Relaxed structures: amorphous Ti69La31 oxide

A learned potential made each cell by melting and quenching, and DFT then relaxed it at 0 K.

A cell of the glass, with its volume free (La10O63Ti24), relaxed in r2SCAN+rVV10:
97
Lattice="10.6852 0 0 0 10.6852 0 0 0 10.6852" pbc="T T T"
O 8.597 4.526 0.081
O 9.97 6.96 0.146
O 2.084 1.421 0.251
O 5.086 1.882 0.275
O 7.196 7.064 0.405
O 7.536 1.334 0.469
La 3.2 9.95 0.781
O 1.516 8.141 0.925
La 3.13 5.978 1.067
O 8.705 9.248 1.18
O 5.568 10.344 1.223
Ti 8.962 0.406 1.429
O 0.717 5.098 1.359
Ti 8.314 3.836 1.806
Ti 6.182 1.297 1.958
O 9.395 2.422 2.005
La 1.05 2.693 1.955
O 6.618 3.241 2.332
O 10.544 0.036 2.476
La 10.584 7.213 2.476
La 6.719 8.584 2.5
O 4.256 8.258 2.644
O 7.506 0.363 2.803
O 3.934 4.526 2.867
O 8.972 5.037 2.923
O 2.007 6.43 3.157
O 2.195 0.849 3.294
O 4.872 1.737 3.403
Ti 5.372 3.769 3.721
O 8.536 7.463 3.705
O 1.389 3.759 3.999
O 6.337 5.415 3.978
Ti 0.688 10.654 4.014
Ti 2.563 5.191 4.329
O 0.637 8.833 4.434
Ti 8.078 5.907 4.456
Ti 4.176 8.253 4.456
Ti 3.586 1.028 4.62
O 5.904 8.531 4.738
O 10.289 1.032 5.04
O 3.378 9.953 4.998
O 3.855 6.58 5.073
O 3.901 3.891 5.314
O 6.377 3.274 5.36
O 9.275 5.002 5.629
O 2.319 1.697 5.88
O 1.492 5.544 5.876
La 0.214 3.286 6.006
O 8.963 9.275 5.984
O 7.062 0.383 6.11
O 7.542 6.648 6.174
Ti 10.599 8.6 6.18
Ti 8.878 0.577 6.316
O 4.682 1.341 6.258
La 5.483 5.448 6.472
Ti 6.39 2.055 6.704
O 8.543 2.368 6.753
Ti 3.432 2.925 6.915
O 10.482 7.039 7.133
La 6.87 8.759 7.115
O 0.666 9.943 7.051
O 4.499 8.595 7.221
Ti 8.953 5.792 7.356
La 2.986 10.383 7.539
O 5.088 3.482 7.735
O 1.977 3.791 7.689
Ti 1.561 5.877 7.656
O 3.463 5.804 7.837
O 9.036 0.256 8.087
O 2.047 7.784 8.136
O 7.6 4.699 8.209
O 10.284 4.763 8.206
O 0.63 1.603 8.337
O 3.41 1.896 8.601
O 5.771 6.748 8.57
Ti 3.958 7.432 8.56
O 6.518 1.587 8.65
O 8.282 7.083 8.707
Ti 10.682 10.632 9.013
La 8.798 2.552 9.179
O 10.066 8.858 9.337
O 4.528 10.279 9.432
Ti 1.821 2.518 9.525
O 7.195 9.5 9.545
O 1.653 9.818 9.589
Ti 4.691 3.15 9.725
Ti 6.932 5.787 9.661
O 1.375 6.043 9.693
Ti 0.957 7.982 9.868
Ti 6.069 0.293 9.952
Ti 8.422 8.22 10.22
O 0.289 3.314 10.318
O 3.115 3.844 10.349
O 5.702 4.599 10.322
O 3.794 7.72 10.339
O 9.958 0.681 10.539
Ti 10.566 5.17 10.452

A cell of the glass, with its volume free (La10O63Ti24), relaxed in r2SCAN+rVV10:
97
Lattice="10.6703 0 0 0 10.6703 0 0 0 10.6703" pbc="T T T"
O 7.72 2.187 0.049
O 0.342 5.549 0.124
O 6.843 8.746 0.103
Ti 3.424 3.312 0.178
O 4.736 4.728 0.184
La 9.942 3.48 0.409
O 1.108 9.48 0.53
O 7.626 5.588 0.608
O 5.536 0.19 0.714
O 2.674 1.16 0.711
Ti 2.532 8.295 0.84
O 10.611 1.21 0.989
O 2.925 6.463 1.174
Ti 5.388 8.915 1.29
O 1.86 3.596 1.415
Ti 10.35 8.654 1.539
O 8.24 0.062 1.746
O 4.201 2.643 1.744
O 5.664 7.16 1.831
Ti 7.256 1.682 1.851
O 6.556 3.544 2.011
Ti 1.313 5.362 1.99
O 0.782 7.397 2.061
Ti 6.406 5.407 2.186
O 8.677 8.071 2.311
O 3.549 8.831 2.256
O 10.368 4.797 2.539
Ti 2.593 1.9 2.576
O 8.819 2.447 2.571
Ti 9.926 0.983 2.703
O 10.616 9.847 2.925
O 4.826 4.977 3.055
O 5.991 1.362 3.208
O 6.082 9.378 3.209
O 3.271 0.439 3.43
Ti 5.14 3.137 3.358
Ti 7.982 9.398 3.48
O 0.864 1.726 3.55
O 2.051 5.489 3.638
O 7.294 5.515 3.797
La 3.821 6.989 3.823
O 3.367 2.873 4.017
La 9.459 6.454 4.032
O 8.721 0.278 4.182
Ti 4.862 10.43 4.23
O 0.581 7.901 4.916
La 1.474 10.157 4.851
O 8.13 8.415 4.995
O 6 3.229 5.083
O 3.764 9.225 5.136
La 1.49 3.709 5.174
O 5.244 6.026 5.484
Ti 6.807 4.849 5.636
O 5.567 0.516 5.674
O 0.035 5.505 5.73
La 7.905 1.496 5.948
O 8.389 3.778 5.946
O 10.404 0.383 6.415
O 8.127 6.096 6.428
O 2.791 6.784 6.403
Ti 0.946 7.153 6.501
O 2.173 1.505 6.612
O 3.28 4.089 6.651
Ti 4.256 5.554 6.948
O 10.581 3.056 6.965
Ti 7.659 7.929 7.004
O 6.003 8.262 6.969
La 4.61 2.152 7.095
O 1.408 9.054 7.068
Ti 9.534 4.74 7.182
O 5.822 4.477 7.368
O 8.318 9.707 7.543
Ti 0.707 1.604 7.642
Ti 10.223 9.613 7.606
O 10.071 7.743 7.669
La 3.757 8.804 7.775
O 6.938 1.918 8.007
O 0.521 5.633 8.039
O 4.42 6.533 8.582
O 5.118 10.622 8.648
O 7.61 7.044 8.823
O 8.964 4.357 8.857
O 10.447 0.065 8.995
O 2.553 10.617 9.172
O 0.977 2.236 9.418
La 7.399 0.143 9.534
La 6.704 3.973 9.494
Ti 0.328 6.717 9.453
O 4.376 2.283 9.598
O 2.616 4.529 9.614
O 2.03 7.409 9.629
Ti 4.162 0.43 10.116
Ti 3.505 5.953 10.06
Ti 1.186 0.598 10.333
Ti 7.906 7.272 10.519
O 9.675 7.915 10.454
O 4.066 8.84 10.526

A cell of the glass, with its volume free (La10O63Ti24), relaxed in r2SCAN+rVV10:
97
Lattice="10.7929 0 0 0 10.7929 0 0 0 10.7929" pbc="T T T"
Ti 0.275 8 0.095
Ti 4.919 3.907 0.219
O 6.088 2.348 0.294
O 8.665 3.85 0.548
O 3.377 6.759 0.468
Ti 1.995 5.293 0.59
O 6.922 8.707 0.772
Ti 7.299 10.49 0.76
O 1.606 8.937 0.94
O 0.825 3.754 1.036
O 8.163 6.331 1.049
Ti 1.945 2.239 1.478
Ti 7.501 3.08 1.624
O 8.943 9.95 1.62
O 8.243 1.405 1.689
O 3.537 3.191 1.75
Ti 8.579 8.099 1.688
O 4.136 9.064 1.654
O 5.94 0.204 1.871
O 5.954 4.227 1.906
O 10.418 7.636 1.955
Ti 2.89 7.815 2.017
O 2.872 0.513 2.187
La 9.994 5.184 2.21
O 0.427 1.279 2.331
O 1.697 5.944 2.264
La 5.996 6.685 2.258
Ti 4.569 10.642 2.949
Ti 9.117 0.38 3.119
O 8.338 3.607 3.241
O 7.79 7.751 3.202
O 3.907 7.026 3.348
Ti 1.313 10.751 3.273
O 2.003 8.882 3.492
O 10.485 9.829 3.658
La 4.782 3.501 3.958
O 7.738 10.636 4.001
O 0.052 3.934 4.145
O 4.599 1.226 4.156
Ti 0.31 8.065 4.154
O 10.22 6.444 4.288
O 4.557 9.479 4.394
O 6.105 5.489 4.481
O 9.688 1.365 4.755
O 2.821 4.194 4.826
O 1.604 0.633 4.895
Ti 9.203 3.261 4.918
Ti 1.354 5.116 4.853
O 1.794 6.995 5.026
Ti 3.496 8.077 4.979
O 7.438 2.695 5.665
O 9.048 4.878 5.93
O 10.448 8.299 5.88
Ti 6.188 6.335 6.029
Ti 9.288 6.752 6.003
O 7.653 7.462 6.033
O 4.549 7.106 6.083
La 7.882 0.147 6.253
La 3.761 0.394 6.274
Ti 0.363 1.206 6.319
O 4.773 2.883 6.44
O 2.695 9.085 6.364
O 10.243 2.792 6.628
O 1.12 5.109 6.667
Ti 6.41 3.248 7.086
O 5.729 9.999 7.078
O 1.832 1.616 7.239
O 6.535 5.072 7.315
O 10.148 0.053 7.375
La 1.476 7.48 7.517
Ti 10.219 4.431 7.645
O 9.85 6.417 7.796
O 6.943 1.673 8.003
La 2.904 3.69 7.997
O 8.001 9.33 8.192
O 3.312 6.177 8.42
Ti 6.109 9.21 8.602
O 8.831 3.973 8.7
O 6.153 7.329 8.664
O 4.083 1.012 8.834
O 0.656 3.794 8.852
Ti 9.612 9.749 8.972
O 5.238 3.438 9.058
Ti 5.695 1.606 9.344
O 4.249 8.72 9.335
O 0.701 9.056 9.258
La 7.931 6.018 9.55
Ti 4.464 6.877 9.552
O 6.279 10.625 9.919
O 9.116 0.259 10.028
La 10.164 2.415 10.186
O 3.185 4.256 10.341
O 9.336 8.25 10.289
O 0.715 6.28 10.444
La 3.019 10.321 10.515
O 5.608 5.628 10.585
O 1.746 1.547 10.66
